Relaxed structures from a DFT study of the reaction BCl* → B* + Cl* (decomposition of an adsorbed fragment; the group's Cl moves to a surface Ge atom that is three or more bonds from its site) bridging neighbouring atoms of two dimers in one row (Ge and Ge) on otherwise clean Si(001)-2×1, with its top layer of Ge

They can include metastable forms and reference structures, such as a clean host or a free molecule. Learned potentials proposed many of the starting structures, and made any amorphous part.

A slab (BClGe16H32Si96), relaxed in r2SCAN+rVV10 with the first 64 atoms held:
146
Lattice="15.3748 0 0 0 15.3748 0 0 0 22.5" pbc="T T F"
H 1.922 0.789 6
H 5.766 0.789 6
H 9.609 0.789 6
H 13.453 0.789 6
H 1.922 3.055 6
H 5.766 3.055 6
H 9.609 3.055 6
H 13.453 3.055 6
H 1.922 4.633 6
H 5.766 4.633 6
H 9.609 4.633 6
H 13.453 4.633 6
H 1.922 6.899 6
H 5.766 6.899 6
H 9.609 6.899 6
H 13.453 6.899 6
H 1.922 8.476 6
H 5.766 8.476 6
H 9.609 8.476 6
H 13.453 8.476 6
H 1.922 10.742 6
H 5.766 10.742 6
H 9.609 10.742 6
H 13.453 10.742 6
H 1.922 12.32 6
H 5.766 12.32 6
H 9.609 12.32 6
H 13.453 12.32 6
H 1.922 14.586 6
H 5.766 14.586 6
H 9.609 14.586 6
H 13.453 14.586 6
Si 1.922 1.922 6.968
Si 5.766 1.922 6.968
Si 9.609 1.922 6.968
Si 13.453 1.922 6.968
Si 1.922 5.766 6.968
Si 5.766 5.766 6.968
Si 9.609 5.766 6.968
Si 13.453 5.766 6.968
Si 1.922 9.609 6.968
Si 5.766 9.609 6.968
Si 9.609 9.609 6.968
Si 13.453 9.609 6.968
Si 1.922 13.453 6.968
Si 5.766 13.453 6.968
Si 9.609 13.453 6.968
Si 13.453 13.453 6.968
Si 0 1.922 8.327
Si 3.844 1.922 8.327
Si 7.687 1.922 8.327
Si 11.531 1.922 8.327
Si 0 5.766 8.327
Si 3.844 5.766 8.327
Si 7.687 5.766 8.327
Si 11.531 5.766 8.327
Si 0 9.609 8.327
Si 3.844 9.609 8.327
Si 7.687 9.609 8.327
Si 11.531 9.609 8.327
Si 0 13.453 8.327
Si 3.844 13.453 8.327
Si 7.687 13.453 8.327
Si 11.531 13.453 8.327
Si 15.328 0.002 9.677
Si 3.903 3.849 9.695
Si 7.678 3.843 9.694
Si 11.565 3.848 9.702
Si 15.356 3.843 9.69
Si 3.857 7.682 9.678
Si 7.655 7.692 9.69
Si 11.561 7.681 9.676
Si 15.338 7.681 9.674
Si 3.875 11.539 9.67
Si 7.666 11.53 9.674
Si 11.577 11.536 9.673
Si 15.357 11.533 9.676
Si 3.867 15.372 9.695
Si 7.635 15.371 9.691
Si 11.53 15.369 9.689
Si 9.628 11.522 10.945
Si 1.9 0.008 10.962
Si 1.946 3.851 10.966
Si 9.615 3.86 11.008
Si 1.905 7.688 10.962
Si 9.616 7.662 10.968
Si 1.933 11.541 10.959
Si 9.574 15.355 10.991
Si 13.428 0.011 11.1
Si 13.469 3.845 11.129
Si 5.804 3.862 11.143
Si 5.744 7.677 11.104
Si 13.452 7.657 11.1
Si 13.469 11.525 11.1
Si 5.764 11.557 11.087
Si 5.753 15.371 11.148
Si 1.921 1.928 12.301
Si 9.598 1.909 12.32
Si 1.926 5.771 12.308
Si 1.931 9.619 12.285
Si 9.698 9.606 12.273
Si 9.514 13.407 12.319
Si 1.905 13.462 12.296
Si 9.632 5.782 12.362
Si 5.707 9.625 12.435
Si 5.769 1.933 12.534
Si 13.449 1.913 12.518
Si 13.43 5.755 12.533
Si 13.497 9.591 12.465
Si 5.757 13.435 12.549
Si 13.472 13.457 12.472
Si 5.786 5.796 12.557
Si 7.766 9.645 13.54
Si 11.46 13.429 13.716
Si 0.072 1.798 13.793
Si 7.764 1.819 13.819
Si 11.456 2.034 13.81
Si 3.767 2.06 13.801
Si 3.773 5.647 13.804
Si 11.444 5.761 13.83
Si 0.065 5.9 13.787
Si 11.558 9.349 13.768
Si 0.084 9.466 13.772
Si 3.759 9.748 13.786
Si 3.744 13.323 13.793
Si 0.058 13.595 13.789
Si 7.776 5.943 13.892
Si 7.735 13.451 13.884
Ge 2.901 0.006 14.602
Ge 10.49 0.024 14.635
Ge 0.928 3.854 14.605
Ge 2.908 7.696 14.606
Ge 10.672 11.367 14.565
Ge 0.901 11.532 14.573
Ge 8.689 3.867 14.662
Ge 8.69 7.838 15.148
Ge 8.301 11.435 15.224
Ge 0.518 0.007 15.407
Ge 3.311 3.851 15.413
Ge 11.068 3.871 15.365
Ge 11.2 7.616 15.39
Ge 0.519 7.689 15.408
Ge 3.27 11.53 15.399
Ge 8.129 15.346 15.42
B 7.58 9.48 15.65
Cl 5.934 9.355 16.322

A slab (BClGe16H32Si96), relaxed in r2SCAN+rVV10 with the first 64 atoms held:
146
Lattice="15.3748 0 0 0 15.3748 0 0 0 22.5" pbc="T T F"
H 1.922 0.789 6
H 5.766 0.789 6
H 9.609 0.789 6
H 13.453 0.789 6
H 1.922 3.055 6
H 5.766 3.055 6
H 9.609 3.055 6
H 13.453 3.055 6
H 1.922 4.633 6
H 5.766 4.633 6
H 9.609 4.633 6
H 13.453 4.633 6
H 1.922 6.899 6
H 5.766 6.899 6
H 9.609 6.899 6
H 13.453 6.899 6
H 1.922 8.476 6
H 5.766 8.476 6
H 9.609 8.476 6
H 13.453 8.476 6
H 1.922 10.742 6
H 5.766 10.742 6
H 9.609 10.742 6
H 13.453 10.742 6
H 1.922 12.32 6
H 5.766 12.32 6
H 9.609 12.32 6
H 13.453 12.32 6
H 1.922 14.586 6
H 5.766 14.586 6
H 9.609 14.586 6
H 13.453 14.586 6
Si 1.922 1.922 6.968
Si 5.766 1.922 6.968
Si 9.609 1.922 6.968
Si 13.453 1.922 6.968
Si 1.922 5.766 6.968
Si 5.766 5.766 6.968
Si 9.609 5.766 6.968
Si 13.453 5.766 6.968
Si 1.922 9.609 6.968
Si 5.766 9.609 6.968
Si 9.609 9.609 6.968
Si 13.453 9.609 6.968
Si 1.922 13.453 6.968
Si 5.766 13.453 6.968
Si 9.609 13.453 6.968
Si 13.453 13.453 6.968
Si 0 1.922 8.327
Si 3.844 1.922 8.327
Si 7.687 1.922 8.327
Si 11.531 1.922 8.327
Si 0 5.766 8.327
Si 3.844 5.766 8.327
Si 7.687 5.766 8.327
Si 11.531 5.766 8.327
Si 0 9.609 8.327
Si 3.844 9.609 8.327
Si 7.687 9.609 8.327
Si 11.531 9.609 8.327
Si 0 13.453 8.327
Si 3.844 13.453 8.327
Si 7.687 13.453 8.327
Si 11.531 13.453 8.327
Si 7.635 -0.001 9.694
Si 15.324 0 9.686
Si 3.881 3.845 9.69
Si 7.663 3.848 9.692
Si 11.573 3.85 9.699
Si 15.359 3.842 9.682
Si 3.842 7.683 9.673
Si 7.64 7.688 9.68
Si 11.581 7.676 9.662
Si 15.338 7.686 9.684
Si 3.877 11.535 9.678
Si 7.665 11.531 9.68
Si 11.602 11.537 9.673
Si 15.372 11.535 9.678
Si 3.858 15.37 9.691
Si 11.535 15.373 9.699
Si 9.625 7.678 10.911
Si 9.645 11.56 10.928
Si 1.898 -0.001 10.967
Si 1.929 3.85 10.973
Si 9.615 3.85 10.989
Si 1.902 7.687 10.977
Si 1.938 11.526 10.975
Si 9.573 15.36 10.996
Si 13.426 0.002 11.126
Si 5.782 3.843 11.131
Si 13.476 3.842 11.125
Si 5.729 7.678 11.094
Si 13.444 7.683 11.119
Si 5.772 11.54 11.104
Si 13.491 11.542 11.112
Si 5.747 15.361 11.138
Si 9.724 9.607 12.192
Si 1.914 1.92 12.299
Si 9.598 1.925 12.326
Si 1.92 5.763 12.306
Si 9.583 5.81 12.318
Si 1.95 9.611 12.304
Si 9.577 13.425 12.337
Si 1.915 13.454 12.304
Si 5.739 1.916 12.525
Si 13.461 1.925 12.529
Si 5.679 5.779 12.521
Si 13.488 5.765 12.524
Si 5.68 9.604 12.462
Si 13.518 9.615 12.497
Si 5.75 13.431 12.548
Si 13.458 13.454 12.52
Si 7.811 9.57 13.463
Si 0.083 1.803 13.806
Si 7.731 1.768 13.806
Si 3.748 2.055 13.805
Si 11.457 2.052 13.807
Si 11.462 5.626 13.781
Si 3.705 5.679 13.809
Si 0.095 5.922 13.826
Si 7.686 5.851 13.781
Si 0.116 9.461 13.811
Si 3.738 9.692 13.813
Si 11.516 9.837 13.752
Si 3.751 13.309 13.812
Si 11.447 13.33 13.785
Si 7.757 13.499 13.835
Si 0.077 13.576 13.808
Ge 10.773 7.755 14.529
Ge 10.578 0 14.609
Ge 0.959 3.858 14.604
Ge 0.965 11.523 14.602
Ge 2.902 15.37 14.606
Ge 8.607 3.809 14.663
Ge 3.106 7.688 14.961
Ge 8.433 11.478 15.068
Ge 8.358 7.731 15.182
Ge 0.521 0.002 15.413
Ge 3.333 3.859 15.409
Ge 11.003 3.855 15.418
Ge 3.338 11.508 15.413
Ge 11.034 11.536 15.426
Ge 8.201 15.339 15.416
Ge 0.568 7.697 15.457
B 7.899 9.655 15.511
Cl 4.243 7.682 16.863

A slab (BClGe16H32Si96), relaxed in r2SCAN+rVV10 with the first 64 atoms held:
146
Lattice="15.3748 0 0 0 15.3748 0 0 0 22.5" pbc="T T F"
H 1.922 0.789 6
H 5.766 0.789 6
H 9.609 0.789 6
H 13.453 0.789 6
H 1.922 3.055 6
H 5.766 3.055 6
H 9.609 3.055 6
H 13.453 3.055 6
H 1.922 4.633 6
H 5.766 4.633 6
H 9.609 4.633 6
H 13.453 4.633 6
H 1.922 6.899 6
H 5.766 6.899 6
H 9.609 6.899 6
H 13.453 6.899 6
H 1.922 8.476 6
H 5.766 8.476 6
H 9.609 8.476 6
H 13.453 8.476 6
H 1.922 10.742 6
H 5.766 10.742 6
H 9.609 10.742 6
H 13.453 10.742 6
H 1.922 12.32 6
H 5.766 12.32 6
H 9.609 12.32 6
H 13.453 12.32 6
H 1.922 14.586 6
H 5.766 14.586 6
H 9.609 14.586 6
H 13.453 14.586 6
Si 1.922 1.922 6.968
Si 5.766 1.922 6.968
Si 9.609 1.922 6.968
Si 13.453 1.922 6.968
Si 1.922 5.766 6.968
Si 5.766 5.766 6.968
Si 9.609 5.766 6.968
Si 13.453 5.766 6.968
Si 1.922 9.609 6.968
Si 5.766 9.609 6.968
Si 9.609 9.609 6.968
Si 13.453 9.609 6.968
Si 1.922 13.453 6.968
Si 5.766 13.453 6.968
Si 9.609 13.453 6.968
Si 13.453 13.453 6.968
Si 0 1.922 8.327
Si 3.844 1.922 8.327
Si 7.687 1.922 8.327
Si 11.531 1.922 8.327
Si 0 5.766 8.327
Si 3.844 5.766 8.327
Si 7.687 5.766 8.327
Si 11.531 5.766 8.327
Si 0 9.609 8.327
Si 3.844 9.609 8.327
Si 7.687 9.609 8.327
Si 11.531 9.609 8.327
Si 0 13.453 8.327
Si 3.844 13.453 8.327
Si 7.687 13.453 8.327
Si 11.531 13.453 8.327
Si 7.655 0.001 9.687
Si 15.316 0 9.684
Si 3.901 3.847 9.696
Si 7.679 3.845 9.689
Si 11.557 3.85 9.7
Si 15.348 3.844 9.695
Si 3.852 7.684 9.677
Si 7.663 7.685 9.674
Si 11.558 7.675 9.662
Si 15.316 7.687 9.686
Si 3.886 11.536 9.673
Si 7.689 11.532 9.679
Si 11.585 11.54 9.671
Si 15.343 11.53 9.682
Si 3.874 15.37 9.699
Si 11.522 15.372 9.687
Si 9.621 7.676 10.943
Si 1.933 11.529 10.947
Si 1.896 0.007 10.962
Si 1.945 3.843 10.97
Si 9.609 3.869 11.007
Si 1.894 7.68 10.965
Si 9.651 11.539 10.956
Si 9.58 15.351 11.006
Si 5.773 0.007 11.133
Si 13.412 0.008 11.107
Si 5.804 3.853 11.138
Si 13.458 3.852 11.133
Si 5.751 7.662 11.075
Si 13.421 7.674 11.118
Si 5.782 11.55 11.086
Si 13.464 11.522 11.124
Si 9.761 9.602 12.224
Si 1.918 1.918 12.317
Si 9.607 1.921 12.307
Si 1.907 5.767 12.316
Si 9.623 5.805 12.342
Si 1.918 9.62 12.296
Si 1.902 13.441 12.286
Si 9.571 13.419 12.349
Si 5.788 9.596 12.407
Si 5.797 1.93 12.538
Si 13.421 1.921 12.515
Si 5.777 5.791 12.54
Si 13.382 5.766 12.538
Si 13.38 9.593 12.513
Si 5.839 13.446 12.526
Si 13.395 13.462 12.49
Si 7.863 9.601 13.484
Si 0.019 9.425 13.747
Si 3.83 9.596 13.726
Si 3.805 13.48 13.714
Si 0.047 1.8 13.786
Si 7.79 1.813 13.822
Si 11.438 2.04 13.813
Si 3.789 2.081 13.801
Si 3.772 5.631 13.797
Si 0.032 5.882 13.781
Si 11.433 13.29 13.808
Si 0.019 13.619 13.752
Si 11.401 5.803 13.851
Si 7.763 5.921 13.857
Si 11.437 9.575 13.862
Si 7.789 13.493 13.893
Ge 2.869 0.079 14.638
Ge 0.912 3.845 14.605
Ge 2.866 7.634 14.645
Ge 0.67 11.52 14.581
Ge 10.587 15.349 14.606
Ge 8.691 3.863 14.679
Ge 3.14 11.539 14.92
Ge 8.433 11.456 15.087
Ge 8.532 7.808 15.18
Ge 0.48 0.005 15.408
Ge 3.301 3.854 15.412
Ge 11.065 3.89 15.371
Ge 0.471 7.674 15.409
Ge 11.11 7.692 15.368
Ge 11.012 11.455 15.367
Ge 8.217 15.368 15.432
B 7.83 9.629 15.541
Cl 3.679 11.541 17.028
